Relaxed point defects in SnS (Pnma)

Each is one defect in a periodic cell, named by the atoms that it adds and removes. Nearby atoms may have rearranged, and its site needn't be the most stable one. Unless it was free, the lattice is the bulk crystal's, which may come from another functional.

P in place of one S atom (PS23Sn24, charge -1), relaxed in r2SCAN+rVV10:
48
Lattice="0 -3.956 -8.889 0 -11.868 0 -11.1758 0 -4.4445" pbc="T T T"
Sn -9.82 -10.88 -12.708
Sn -9.825 -6.947 -12.696
S -9.59 -12.873 -10.943
S -9.562 -8.952 -10.919
S -9.596 -5.003 -10.938
Sn -6.98 -4.968 -10.611
Sn -6.976 -12.903 -10.537
Sn -6.937 -8.96 -10.457
S -3.98 -4.857 -9.06
S -3.981 -12.776 -9.035
S -3.979 -8.828 -9.041
S -7.195 -3.038 -8.819
S -7.19 -10.957 -8.703
S -7.157 -6.989 -8.734
Sn -9.759 -6.942 -8.276
Sn -9.802 -2.971 -8.284
Sn -9.839 -10.893 -8.202
Sn -4.258 -10.829 -7.287
Sn -4.256 -6.852 -7.294
Sn -4.274 -2.902 -7.287
S -1.61 -6.877 -6.852
S -1.63 -2.917 -6.85
S -1.621 -10.826 -6.831
S -9.559 -12.93 -6.488
S -9.564 -8.935 -6.47
S -9.551 -4.976 -6.519
Sn -6.925 -12.876 -5.987
Sn -6.92 -9.006 -6.002
Sn -6.932 -4.997 -6.042
Sn -1.348 -12.847 -5.088
Sn -1.354 -8.885 -5.067
Sn -1.366 -4.927 -5.089
S -3.967 -12.8 -4.609
S -3.972 -8.781 -4.618
S -3.994 -4.863 -4.59
S -7.198 -6.97 -4.289
S -7.198 -3.071 -4.267
P -7.064 -10.966 -4.189
Sn -9.689 -10.874 -3.859
Sn -4.369 -10.801 -2.926
Sn -4.23 -6.854 -2.819
Sn -4.235 -2.902 -2.815
S -1.605 -10.833 -2.412
S -1.609 -6.873 -2.402
S -1.613 -2.926 -2.396
Sn -1.338 -8.921 -0.638
Sn -1.354 -4.931 -0.639
Sn -1.351 -0.949 -0.632

P in place of one S atom (PS23Sn24, charge +1), relaxed in r2SCAN+rVV10:
48
Lattice="0 -3.956 -8.889 0 -11.868 0 -11.1758 0 -4.4445" pbc="T T T"
Sn -9.828 -6.966 -12.701
Sn -10.126 -14.927 -12.37
S -9.569 -8.976 -11.031
S -9.639 -12.81 -10.901
S -9.551 -5.239 -10.667
Sn -7.008 -12.904 -10.596
Sn -6.948 -8.971 -10.594
Sn -6.892 -5.001 -10.516
Sn -1.441 -12.844 -9.437
S -4.038 -12.803 -9.056
S -3.955 -8.789 -9.084
S -4.021 -4.808 -9.097
S -7.181 -10.961 -8.795
S -7.097 -6.993 -8.796
S -7.22 -3.036 -8.811
Sn -9.654 -6.879 -8.428
Sn -9.846 -2.976 -8.368
Sn -9.736 -10.861 -8.14
Sn -4.178 -6.806 -7.352
Sn -4.21 -10.801 -7.334
Sn -4.337 -2.895 -7.265
S -1.603 -10.83 -6.912
S -1.583 -6.852 -6.863
S -1.67 -2.938 -6.761
S -9.595 -12.959 -6.608
S -9.574 -4.975 -6.626
Sn -7.007 -12.854 -6.175
Sn -6.956 -4.915 -6.099
S -9.073 -9.599 -5.852
Sn -6.337 -8.767 -5.87
Sn -1.257 -8.89 -5.158
Sn -1.416 -12.812 -5.034
Sn -1.434 -4.954 -4.99
S -4.029 -12.735 -4.615
P -7.635 -10.725 -4.643
S -4.02 -4.867 -4.578
S -3.929 -8.79 -4.51
S -7.177 -6.882 -4.275
S -7.219 -2.989 -4.341
Sn -9.813 -6.982 -3.926
Sn -4.267 -2.881 -2.853
Sn -4.228 -10.828 -2.799
Sn -4.22 -6.822 -2.746
S -1.638 -10.785 -2.39
S -1.61 -6.925 -2.368
S -1.63 -2.902 -2.441
Sn -1.346 -4.927 -0.663
Sn -1.379 -0.959 -0.676

P in place of one S atom (PS23Sn24, charge +3), loosely relaxed in r2SCAN+rVV10:
48
Lattice="0 -3.956 -8.889 0 -11.868 0 -11.1758 0 -4.4445" pbc="T T T"
Sn -9.808 -10.904 -12.739
Sn -10.252 -14.618 -12.514
S -9.38 -4.941 -11.174
S -9.555 -8.984 -10.97
S -9.648 -12.852 -10.782
Sn -7.02 -13.007 -10.572
Sn -6.922 -9.042 -10.625
Sn -6.406 -4.862 -9.856
S -3.979 -12.775 -9.145
S -4.016 -8.78 -9.101
S -4.038 -4.826 -9.088
S -7.29 -6.984 -8.852
S -7.186 -10.967 -8.813
S -7.141 -2.925 -8.472
Sn -9.766 -10.849 -8.346
Sn -10.015 -6.864 -8.234
Sn -9.862 -2.976 -8.165
Sn -4.254 -10.802 -7.348
Sn -4.233 -2.792 -7.294
Sn -4.139 -6.91 -7.243
S -1.605 -10.815 -6.966
S -1.578 -6.811 -6.903
S -1.572 -2.929 -6.88
S -9.472 -8.866 -6.602
S -9.668 -12.882 -6.442
Sn -6.909 -8.696 -6.446
S -9.585 -5.019 -6.417
Sn -6.945 -5.021 -6.082
Sn -6.944 -12.866 -5.558
Sn -1.313 -8.874 -5.191
Sn -1.398 -12.767 -5.13
Sn -1.39 -4.918 -5.068
S -3.964 -8.811 -4.712
S -4.069 -12.758 -4.641
S -3.99 -4.846 -4.646
S -7.152 -7.1 -4.345
S -7.211 -3.211 -4.264
Sn -9.822 -3.113 -3.922
P -7.616 -0.029 -3.051
Sn -4.154 -10.738 -2.914
Sn -4.256 -6.883 -2.924
Sn -4.231 -2.918 -2.875
S -1.598 -10.763 -2.548
S -1.599 -2.937 -2.539
S -1.582 -6.871 -2.444
Sn -1.086 -0.954 -0.945
Sn -1.4 -8.849 -0.714
Sn -1.404 -4.934 -0.632

P in place of one S atom (PS23Sn24, atomic moments summing to 0.7 μB), relaxed in r2SCAN+rVV10:
48
Lattice="0 -3.956 -8.889 0 -11.868 0 -11.1758 0 -4.4445" pbc="T T T"
Sn -9.711 -14.844 -12.701
Sn -9.836 -10.877 -12.68
Sn -9.836 -6.936 -12.679
S -9.621 -12.898 -10.916
S -9.564 -8.944 -10.903
S -9.609 -4.996 -10.907
Sn -7.01 -12.905 -10.511
Sn -6.997 -4.987 -10.529
Sn -6.931 -8.959 -10.447
S -4.004 -12.784 -9.101
S -3.989 -8.826 -9.079
S -4.006 -4.857 -9.117
S -7.186 -3.022 -8.753
S -7.171 -10.951 -8.708
S -7.15 -6.988 -8.708
Sn -9.824 -10.882 -8.185
Sn -9.778 -6.937 -8.226
Sn -9.813 -2.969 -8.222
Sn -4.265 -10.83 -7.339
Sn -4.266 -6.855 -7.348
Sn -4.267 -2.905 -7.347
S -1.623 -10.83 -6.887
S -1.619 -6.87 -6.891
S -1.638 -2.92 -6.908
S -9.556 -4.984 -6.461
S -9.557 -12.914 -6.444
S -9.541 -8.925 -6.447
Sn -6.929 -4.999 -6.016
Sn -6.911 -12.897 -5.913
Sn -6.892 -8.972 -5.934
Sn -1.355 -12.853 -5.138
Sn -1.356 -8.881 -5.125
Sn -1.374 -4.926 -5.121
S -3.987 -12.798 -4.634
S -3.981 -8.802 -4.633
S -4.003 -4.869 -4.621
S -7.179 -6.97 -4.244
S -7.177 -3.049 -4.246
P -7.054 -10.941 -4.125
Sn -4.282 -10.823 -2.921
Sn -4.218 -6.861 -2.846
Sn -4.222 -2.914 -2.848
S -1.58 -10.834 -2.442
S -1.594 -6.876 -2.435
S -1.602 -2.923 -2.427
Sn -1.35 -8.917 -0.664
Sn -1.353 -4.934 -0.665
Sn -1.349 -0.954 -0.666

P in place of one S atom (PS23Sn24, charge +2, atomic moments summing to 0.7 μB), relaxed in r2SCAN+rVV10:
48
Lattice="0 -3.956 -8.889 0 -11.868 0 -11.1758 0 -4.4445" pbc="T T T"
Sn -9.814 -6.946 -12.714
Sn -10.141 -14.934 -12.355
S -9.598 -8.966 -11.051
S -9.639 -12.829 -10.91
S -9.535 -5.211 -10.683
Sn -7.006 -12.915 -10.573
Sn -6.968 -8.96 -10.597
Sn -6.854 -5.014 -10.455
Sn -1.432 -12.844 -9.438
S -4.047 -12.799 -9.062
S -3.966 -8.776 -9.116
S -4.021 -4.841 -9.06
S -7.204 -10.956 -8.81
S -7.106 -7.01 -8.77
S -7.202 -3.034 -8.765
Sn -9.667 -6.87 -8.398
Sn -9.845 -2.984 -8.36
Sn -9.781 -10.87 -8.188
Sn -4.215 -10.789 -7.365
Sn -4.209 -6.835 -7.379
Sn -4.324 -2.894 -7.247
S -1.614 -10.836 -6.941
S -1.64 -6.857 -6.884
S -1.652 -2.941 -6.764
S -9.616 -12.947 -6.625
S -9.582 -4.97 -6.599
Sn -7.041 -12.811 -6.22
Sn -6.96 -4.887 -6.102
S -9.16 -9.513 -5.966
Sn -6.25 -8.741 -5.764
Sn -1.237 -8.902 -5.198
Sn -1.42 -12.804 -5.038
Sn -1.445 -4.967 -4.994
P -7.745 -10.637 -4.772
S -4.036 -12.722 -4.624
S -4.03 -4.887 -4.59
S -3.94 -8.839 -4.444
S -7.215 -2.944 -4.351
S -7.172 -6.859 -4.277
Sn -9.824 -6.989 -3.941
Sn -4.261 -2.882 -2.876
Sn -4.206 -10.875 -2.751
Sn -4.21 -6.822 -2.714
S -1.619 -2.894 -2.462
S -1.634 -10.801 -2.38
S -1.603 -6.927 -2.375
Sn -1.337 -4.92 -0.682
Sn -1.354 -0.97 -0.681

In in place of one Sn atom (InS24Sn23, charge +1), loosely relaxed in r2SCAN+rVV10:
48
Lattice="0 -3.956 -8.889 0 -11.868 0 -11.1758 0 -4.4445" pbc="T T T"
Sn -9.85 -10.855 -12.718
Sn -9.812 -6.936 -12.739
S -9.648 -12.953 -11.079
S -9.615 -4.89 -11.067
S -9.609 -8.921 -10.912
Sn -6.967 -12.908 -10.473
Sn -6.983 -8.949 -10.465
Sn -6.967 -5.001 -10.435
S -4.034 -12.773 -9.09
S -4.006 -8.818 -9.067
S -4.022 -4.879 -9.069
S -7.23 -10.977 -8.71
S -7.313 -7.006 -8.687
S -7.252 -3.023 -8.687
Sn -9.848 -10.901 -8.146
Sn -9.936 -7.007 -8.072
Sn -9.875 -2.945 -8.138
Sn -4.245 -10.818 -7.312
Sn -4.247 -6.873 -7.29
Sn -4.185 -2.919 -7.307
S -1.618 -10.831 -6.888
S -1.624 -6.869 -6.869
S -1.535 -2.942 -6.94
S -9.584 -4.973 -6.463
S -9.579 -12.775 -6.262
S -9.555 -9.116 -6.242
Sn -6.863 -12.941 -6.055
Sn -6.924 -4.994 -6.057
Sn -6.855 -8.918 -6.039
Sn -1.339 -12.847 -5.148
Sn -1.375 -8.892 -5.108
Sn -1.335 -4.935 -5.131
S -3.959 -4.86 -4.655
S -3.971 -12.787 -4.64
S -4.001 -8.819 -4.619
S -6.966 -10.954 -4.312
S -7.197 -6.981 -4.281
S -7.173 -3.051 -4.278
In -9.434 -10.887 -3.867
Sn -4.207 -10.835 -2.856
Sn -4.252 -6.845 -2.879
Sn -4.242 -2.912 -2.887
S -1.605 -10.832 -2.41
S -1.615 -6.871 -2.419
S -1.61 -2.927 -2.429
Sn -1.417 -8.873 -0.633
Sn -1.377 -4.93 -0.644
Sn -1.393 -1.002 -0.648

In in place of one Sn atom (InS24Sn23, atomic moments summing to 0.6 μB), relaxed in r2SCAN+rVV10:
48
Lattice="0 -3.956 -8.889 0 -11.868 0 -11.1758 0 -4.4445" pbc="T T T"
In -9.74 -14.849 -12.702
Sn -9.826 -10.882 -12.705
Sn -9.815 -6.932 -12.704
S -9.599 -12.885 -10.97
S -9.587 -4.984 -10.959
S -9.573 -8.936 -10.923
Sn -6.976 -12.907 -10.521
Sn -6.949 -8.948 -10.497
Sn -6.978 -4.994 -10.513
S -3.976 -12.787 -9.045
S -3.988 -8.825 -9.043
S -3.964 -4.874 -9.04
S -7.194 -10.959 -8.738
S -7.216 -6.992 -8.737
S -7.21 -3.032 -8.748
Sn -9.811 -10.886 -8.242
Sn -9.835 -6.948 -8.23
Sn -9.826 -2.971 -8.244
Sn -4.23 -10.827 -7.283
Sn -4.235 -6.865 -7.279
Sn -4.219 -2.92 -7.279
S -1.611 -10.835 -6.846
S -1.616 -6.877 -6.836
S -1.603 -2.933 -6.841
S -9.565 -12.874 -6.454
S -9.57 -4.977 -6.497
S -9.545 -8.974 -6.448
Sn -6.925 -12.915 -6.061
Sn -6.923 -8.945 -6.061
Sn -6.944 -4.994 -6.06
Sn -1.357 -12.846 -5.076
Sn -1.365 -8.892 -5.073
Sn -1.362 -4.938 -5.068
S -3.985 -12.786 -4.603
S -3.986 -8.822 -4.592
S -3.987 -4.871 -4.594
S -7.151 -10.949 -4.316
S -7.196 -6.988 -4.296
S -7.188 -3.041 -4.292
Sn -4.259 -10.826 -2.845
Sn -4.234 -6.866 -2.827
Sn -4.235 -2.909 -2.831
S -1.63 -10.834 -2.403
S -1.606 -6.892 -2.396
S -1.609 -2.915 -2.397
Sn -1.351 -8.911 -0.624
Sn -1.363 -4.936 -0.634
Sn -1.334 -0.956 -0.636

In in place of one Sn atom (InS48Sn47, charge -1), relaxed in r2SCAN+rVV10:
96
Lattice="-11.1758 0 8.889 11.1758 0 8.889 0 11.868 8.889" pbc="T T T"
S -1.706 0.988 2.168
Sn -1.329 2.971 3.873
S 3.919 0.989 4.523
Sn 1.327 0.98 5.005
Sn 1.336 4.937 5.003
Sn -4.278 0.987 6.095
S -1.681 0.99 6.6
S -1.68 4.95 6.595
S 1.672 2.964 6.733
S 1.673 6.932 6.75
Sn 4.27 2.971 7.238
Sn -1.323 2.977 8.314
Sn -1.312 6.943 8.3
S 7.268 2.95 8.803
S -3.925 2.974 8.807
S -3.916 6.926 8.818
S -7.228 0.988 8.982
S 3.91 0.988 8.957
S 3.922 4.946 8.963
In -9.989 0.98 9.424
Sn 1.311 0.982 9.465
Sn 1.321 4.94 9.463
Sn 1.326 8.914 9.527
Sn -4.324 0.987 10.513
Sn 6.882 0.986 10.521
Sn -4.271 4.945 10.54
Sn 6.913 4.919 10.521
Sn -4.264 8.916 10.521
S -1.691 0.989 11.022
S -1.669 4.948 11.034
S -1.672 8.907 11.041
S 1.672 2.963 11.183
S 1.679 6.902 11.198
S -9.524 3.023 11.268
S 1.65 10.819 11.272
Sn -6.958 2.981 11.684
Sn 4.273 2.965 11.686
Sn -6.895 6.929 11.697
Sn 4.282 6.917 11.695
Sn 4.214 10.867 11.685
Sn -1.318 2.966 12.74
Sn -1.321 6.927 12.769
Sn -1.326 10.885 12.765
S -3.911 2.963 13.263
S 7.244 2.968 13.27
S -3.925 6.924 13.256
S 7.252 6.916 13.255
S -3.931 10.875 13.267
S 3.92 0.989 13.407
S 3.927 4.94 13.407
S -7.235 4.964 13.431
S -7.25 8.903 13.408
S 3.94 8.878 13.434
Sn 1.316 0.981 13.915
Sn 1.32 4.932 13.917
Sn 1.333 8.895 13.886
Sn -4.256 0.986 14.986
Sn -4.251 4.941 14.984
Sn 6.892 4.944 14.988
Sn -4.283 8.898 14.989
Sn 6.926 8.898 14.981
S -1.655 0.988 15.479
S -1.657 4.949 15.463
S -1.679 8.899 15.48
S 9.521 8.893 15.458
S 1.665 2.967 15.626
S 1.675 6.91 15.639
S 1.672 10.871 15.621
Sn -6.916 6.938 16.134
Sn 4.26 6.906 16.137
Sn 4.271 10.874 16.128
Sn 4.269 2.938 16.169
Sn -6.905 10.91 16.167
Sn -1.254 2.943 17.209
Sn -1.31 6.915 17.188
Sn -1.322 10.878 17.201
Sn 9.926 10.908 17.207
S -3.915 6.91 17.706
S -3.926 10.87 17.698
S 7.271 10.89 17.697
S 3.924 4.935 17.874
S -7.252 8.911 17.872
S 3.92 8.896 17.854
Sn 1.325 4.922 18.41
Sn 1.32 8.89 18.356
Sn -4.273 8.892 19.426
S -1.668 4.94 19.927
S -1.67 8.902 19.923
S 1.677 6.936 20.089
S 1.671 10.878 20.072
Sn 4.271 10.88 20.577
Sn -1.318 10.892 21.632
Sn -1.32 6.932 21.653
S -3.913 10.879 22.15
Sn 1.32 8.896 22.802
S 1.663 10.87 24.511

One S vacancy (S23Sn24), relaxed in r2SCAN+rVV10:
47
Lattice="0 -3.956 -8.8889 0 -11.868 0 -11.1759 0 -4.4445" pbc="T T T"
Sn -9.759 -6.831 -12.762
Sn -9.879 -10.851 -12.701
S -9.405 -4.842 -11.074
S -9.667 -12.887 -10.968
S -9.533 -8.869 -11.003
Sn -7.086 -12.875 -10.694
Sn -6.912 -8.946 -10.622
Sn -6.836 -4.967 -10.477
S -3.99 -12.807 -9.036
S -3.99 -8.818 -9.015
S -3.975 -4.892 -8.953
S -7.172 -10.93 -8.871
S -7.17 -6.963 -8.855
S -7.231 -2.994 -8.64
Sn -9.778 -10.811 -8.352
Sn -9.766 -6.884 -8.384
Sn -9.901 -2.995 -8.29
Sn -4.299 -10.79 -7.252
Sn -4.266 -6.926 -7.186
Sn -4.196 -2.915 -7.246
S -1.633 -10.83 -6.791
S -1.635 -6.903 -6.782
S -1.644 -2.91 -6.817
S -9.572 -12.847 -6.562
S -9.48 -8.866 -6.61
S -9.607 -5.006 -6.522
Sn -6.982 -13.144 -6.424
Sn -7.005 -5.114 -6.134
Sn -7.123 -9.376 -5.567
Sn -1.411 -12.816 -5.02
Sn -1.358 -8.901 -5.028
Sn -1.39 -4.94 -5.034
S -3.999 -4.886 -4.571
S -4.001 -12.761 -4.53
S -3.964 -8.881 -4.495
S -7.161 -3.04 -4.471
S -7.222 -7.087 -4.231
Sn -9.588 -10.733 -4.031
Sn -4.19 -6.889 -2.764
Sn -4.228 -2.906 -2.829
Sn -4.148 -10.839 -2.663
S -1.598 -6.871 -2.391
S -1.622 -2.923 -2.36
S -1.552 -10.853 -2.309
Sn -1.379 -4.933 -0.608
Sn -1.33 -8.906 -0.543
Sn -1.3 -0.958 -0.542

One S vacancy (S23Sn24, charge +2), relaxed in HSE06:
47
Lattice="0 -3.956 -8.8889 0 -11.868 0 -11.1759 0 -4.4445" pbc="T T T"
Sn -9.804 -10.882 -12.725
Sn -9.759 -6.872 -12.685
Sn -10.239 -14.868 -12.373
S -9.534 -8.91 -10.983
S -9.565 -12.878 -10.852
S -9.47 -4.992 -10.792
Sn -6.938 -8.969 -10.598
Sn -6.951 -12.935 -10.521
Sn -6.836 -5.025 -10.277
S -3.973 -12.812 -9.108
S -3.985 -8.818 -9.054
S -3.989 -4.895 -9.031
S -7.179 -10.966 -8.856
S -7.218 -7.089 -8.655
S -7.147 -2.955 -8.541
Sn -9.81 -10.866 -8.336
Sn -9.902 -6.92 -8.222
Sn -9.884 -2.979 -8.197
Sn -4.193 -10.831 -7.278
Sn -4.178 -2.919 -7.335
Sn -4.172 -6.895 -7.25
S -1.57 -10.848 -6.869
S -1.596 -6.891 -6.832
S -1.516 -2.956 -6.798
S -9.597 -12.841 -6.504
S -9.522 -8.956 -6.516
Sn -7.035 -13.057 -6.354
S -9.581 -4.985 -6.438
Sn -6.972 -8.733 -6.341
Sn -6.956 -4.972 -6.08
Sn -1.364 -8.916 -5.083
Sn -1.375 -12.787 -5.017
Sn -1.365 -5.002 -5.012
S -3.966 -12.774 -4.642
S -3.98 -8.879 -4.599
S -3.961 -4.879 -4.621
S -7.163 -7.015 -4.376
S -7.155 -2.955 -4.388
Sn -4.22 -6.898 -2.858
Sn -4.221 -2.907 -2.896
Sn -4.158 -10.849 -2.823
S -1.599 -10.847 -2.421
S -1.603 -6.894 -2.4
S -1.594 -2.924 -2.422
Sn -1.39 -8.879 -0.665
Sn -1.369 -1.009 -0.679
Sn -1.385 -4.937 -0.606

One S vacancy (S23Sn24, charge +1, atomic moments summing to 0.5 μB), relaxed in HSE06:
47
Lattice="0 -3.956 -8.8889 0 -11.868 0 -11.1759 0 -4.4445" pbc="T T T"
Sn -9.759 -6.849 -12.754
Sn -9.734 -14.747 -12.686
Sn -9.861 -10.845 -12.692
S -9.545 -8.873 -10.986
S -9.417 -4.882 -10.984
S -9.61 -12.873 -10.883
Sn -6.931 -8.945 -10.613
Sn -7.005 -12.896 -10.532
Sn -6.798 -4.998 -10.409
S -3.989 -12.801 -9.082
S -3.985 -8.82 -9.059
S -3.98 -4.876 -9.007
S -7.182 -10.931 -8.834
S -7.177 -6.982 -8.814
S -7.199 -2.987 -8.583
Sn -9.799 -10.833 -8.323
Sn -9.777 -6.876 -8.345
Sn -9.893 -2.973 -8.245
Sn -4.245 -10.812 -7.287
Sn -4.145 -2.918 -7.266
Sn -4.239 -6.913 -7.241
S -1.58 -2.93 -6.856
S -1.609 -10.835 -6.84
S -1.621 -6.884 -6.84
S -9.532 -8.868 -6.574
S -9.567 -12.841 -6.517
S -9.589 -4.995 -6.488
Sn -6.982 -13.127 -6.395
Sn -6.984 -5.09 -6.122
Sn -7.219 -9.342 -5.518
Sn -1.399 -12.822 -5.055
Sn -1.382 -8.89 -5.074
Sn -1.385 -4.949 -5.07
S -3.989 -12.766 -4.586
S -4.002 -8.868 -4.569
S -3.985 -4.878 -4.607
S -7.164 -3.027 -4.439
S -7.212 -7.074 -4.256
Sn -4.217 -2.909 -2.87
Sn -4.147 -10.835 -2.757
Sn -4.196 -6.888 -2.812
S -1.579 -10.843 -2.374
S -1.601 -6.882 -2.418
S -1.611 -2.912 -2.39
Sn -1.371 -8.873 -0.626
Sn -1.391 -4.933 -0.625
Sn -1.351 -0.977 -0.6

One S vacancy (S23Sn24), relaxed in HSE06:
47
Lattice="0 -3.956 -8.8889 0 -11.868 0 -11.1759 0 -4.4445" pbc="T T T"
Sn -9.865 -10.842 -12.692
Sn -9.755 -6.832 -12.747
S -9.395 -4.848 -11.053
S -9.651 -12.878 -10.962
S -9.537 -8.87 -10.978
Sn -7.082 -12.88 -10.663
Sn -6.921 -8.95 -10.609
Sn -6.84 -4.969 -10.463
S -3.991 -12.807 -9.049
S -3.991 -8.82 -9.033
S -3.967 -4.876 -8.973
S -7.179 -10.931 -8.852
S -7.177 -6.955 -8.853
S -7.238 -3.002 -8.62
Sn -9.76 -6.884 -8.37
Sn -9.776 -10.819 -8.33
Sn -9.896 -2.989 -8.283
Sn -4.284 -10.799 -7.261
Sn -4.19 -2.915 -7.259
Sn -4.256 -6.919 -7.213
S -1.625 -10.828 -6.808
S -1.63 -6.898 -6.798
S -1.65 -2.918 -6.838
S -9.488 -8.867 -6.579
S -9.566 -12.859 -6.537
S -9.596 -5 -6.51
Sn -6.982 -13.148 -6.418
Sn -6.999 -5.116 -6.114
Sn -7.125 -9.375 -5.563
Sn -1.419 -12.826 -5.041
Sn -1.372 -8.897 -5.039
Sn -1.406 -4.941 -5.045
S -4.002 -4.887 -4.58
S -4.004 -12.759 -4.543
S -3.974 -8.878 -4.512
S -7.168 -3.036 -4.453
S -7.221 -7.095 -4.221
Sn -9.605 -10.73 -4.019
Sn -4.182 -6.89 -2.773
Sn -4.214 -2.905 -2.837
Sn -4.142 -10.838 -2.683
S -1.599 -6.867 -2.409
S -1.619 -2.921 -2.38
S -1.563 -10.852 -2.322
Sn -1.338 -8.904 -0.558
Sn -1.387 -4.931 -0.625
Sn -1.307 -0.96 -0.552

One S vacancy (S23Sn24, charge -1, atomic moments summing to 0.5 μB), relaxed in HSE06:
47
Lattice="0 -3.956 -8.8889 0 -11.868 0 -11.1759 0 -4.4445" pbc="T T T"
Sn -9.793 -10.82 -12.765
Sn -9.765 -6.854 -12.769
S -9.464 -4.89 -11.05
S -9.655 -12.845 -10.999
S -9.555 -8.869 -10.993
Sn -7.075 -12.918 -10.692
Sn -6.94 -8.959 -10.661
Sn -6.895 -4.95 -10.548
Sn -1.341 -12.878 -9.418
S -3.995 -12.81 -9.051
S -3.983 -8.833 -9.031
S -3.983 -4.888 -9.001
S -7.178 -10.971 -8.875
S -7.162 -6.932 -8.882
S -7.222 -3.013 -8.802
Sn -9.816 -2.992 -8.36
Sn -9.756 -10.843 -8.329
Sn -9.694 -6.917 -8.338
Sn -4.286 -10.804 -7.257
Sn -4.295 -2.902 -7.255
Sn -4.279 -6.903 -7.234
S -1.637 -10.842 -6.81
S -1.649 -6.901 -6.799
S -1.676 -2.923 -6.835
S -9.564 -12.905 -6.604
S -9.404 -8.936 -6.549
S -9.567 -4.969 -6.541
Sn -7 -12.818 -6.179
Sn -6.973 -5.008 -6.059
Sn -7.116 -9.625 -5.401
Sn -1.404 -12.852 -5.057
Sn -1.361 -8.903 -5.042
Sn -1.406 -4.933 -5.048
S -4.005 -4.89 -4.569
S -4 -12.761 -4.533
S -3.956 -8.882 -4.5
S -7.188 -2.969 -4.366
S -7.212 -6.944 -4.23
Sn -9.645 -10.766 -3.986
Sn -4.191 -6.893 -2.77
Sn -4.223 -2.911 -2.8
Sn -4.142 -10.851 -2.674
S -1.597 -6.884 -2.387
S -1.622 -2.932 -2.381
S -1.566 -10.864 -2.309
Sn -1.373 -4.937 -0.623
Sn -1.326 -0.976 -0.544

One S vacancy (S23Sn24, charge -2), relaxed in HSE06:
47
Lattice="0 -3.956 -8.8889 0 -11.868 0 -11.1759 0 -4.4445" pbc="T T T"
Sn -9.816 -14.853 -12.79
Sn -9.807 -6.91 -12.756
S -9.673 -12.834 -11.028
S -9.574 -8.887 -11.019
S -9.558 -5.017 -10.95
Sn -7.065 -12.911 -10.785
Sn -6.954 -8.973 -10.737
Sn -6.975 -4.952 -10.628
Sn -1.376 -12.864 -9.37
S -3.987 -4.832 -9.062
S -4.005 -12.774 -8.993
S -3.974 -8.793 -9.044
S -7.167 -10.965 -8.891
S -7.111 -6.897 -8.886
S -7.255 -3.013 -8.928
Sn -9.823 -2.999 -8.45
Sn -9.688 -10.802 -8.26
Sn -9.569 -7.029 -8.216
Sn -4.258 -6.82 -7.285
Sn -4.351 -2.877 -7.256
Sn -4.306 -10.76 -7.203
S -1.647 -10.806 -6.827
S -1.622 -6.834 -6.835
S -1.683 -2.904 -6.797
S -9.61 -12.941 -6.684
S -9.549 -4.956 -6.579
S -9.123 -9.09 -6.355
Sn -7.045 -12.878 -6.297
Sn -6.957 -4.946 -6.014
Sn -1.382 -12.817 -5.075
Sn -1.292 -8.841 -5.07
Sn -1.403 -4.898 -5.033
Sn -7.118 -10.278 -4.937
S -3.997 -12.696 -4.581
S -3.875 -8.773 -4.566
S -4.012 -4.859 -4.562
S -7.227 -2.953 -4.318
S -7.203 -6.814 -4.203
Sn -9.752 -6.894 -3.955
Sn -4.189 -10.759 -2.794
Sn -4.186 -6.865 -2.786
Sn -4.233 -2.87 -2.791
S -1.635 -2.923 -2.428
S -1.603 -10.794 -2.333
S -1.594 -6.875 -2.335
Sn -1.374 -4.904 -0.615
Sn -1.334 -0.939 -0.605

One interstitial Sn atom (S24Sn25), relaxed in r2SCAN+rVV10:
49
Lattice="0 -3.956 -8.8889 0 -11.868 0 -11.1759 0 -4.4445" pbc="T T T"
Sn -9.852 -14.82 -12.761
Sn -9.851 -6.936 -12.759
S -9.575 -12.855 -10.974
S -9.569 -8.947 -10.964
S -9.601 -4.991 -10.929
Sn -6.957 -12.907 -10.647
Sn -6.953 -8.905 -10.589
Sn -6.977 -4.974 -10.601
Sn -1.363 -12.841 -9.272
Sn -1.324 -8.883 -9.256
Sn -1.364 -4.93 -9.334
S -4.024 -12.83 -9.064
S -4.048 -4.874 -9.121
S -4.028 -8.852 -9.048
S -7.035 -10.949 -8.797
S -7.155 -6.969 -8.796
S -7.14 -2.998 -8.837
Sn -9.723 -6.889 -8.297
Sn -9.694 -2.95 -8.314
Sn -9.456 -10.89 -8.121
Sn -4.233 -10.864 -7.285
S -1.671 -10.835 -7.333
Sn -4.287 -6.87 -7.348
Sn -4.266 -2.954 -7.332
S -1.697 -6.795 -7.184
S -1.683 -3.021 -7.165
S -9.467 -12.88 -6.475
S -9.482 -8.938 -6.474
S -9.523 -4.934 -6.541
Sn -6.884 -4.958 -6.093
Sn -6.801 -12.923 -5.978
Sn -6.832 -8.912 -6.032
Sn -1.451 -4.957 -5
Sn -0.913 -10.89 -4.844
Sn -1.452 -8.028 -4.795
Sn -1.448 -1.893 -4.739
S -3.967 -12.899 -4.489
S -3.958 -8.78 -4.51
S -4 -4.918 -4.471
S -7.194 -10.926 -4.297
S -7.179 -6.949 -4.336
S -7.21 -3.055 -4.291
Sn -9.789 -6.903 -3.922
Sn -4.225 -10.869 -2.748
Sn -4.259 -6.884 -2.65
Sn -4.304 -2.977 -2.657
S -1.695 -10.847 -2.243
S -1.667 -6.889 -2.169
S -1.73 -2.946 -2.177
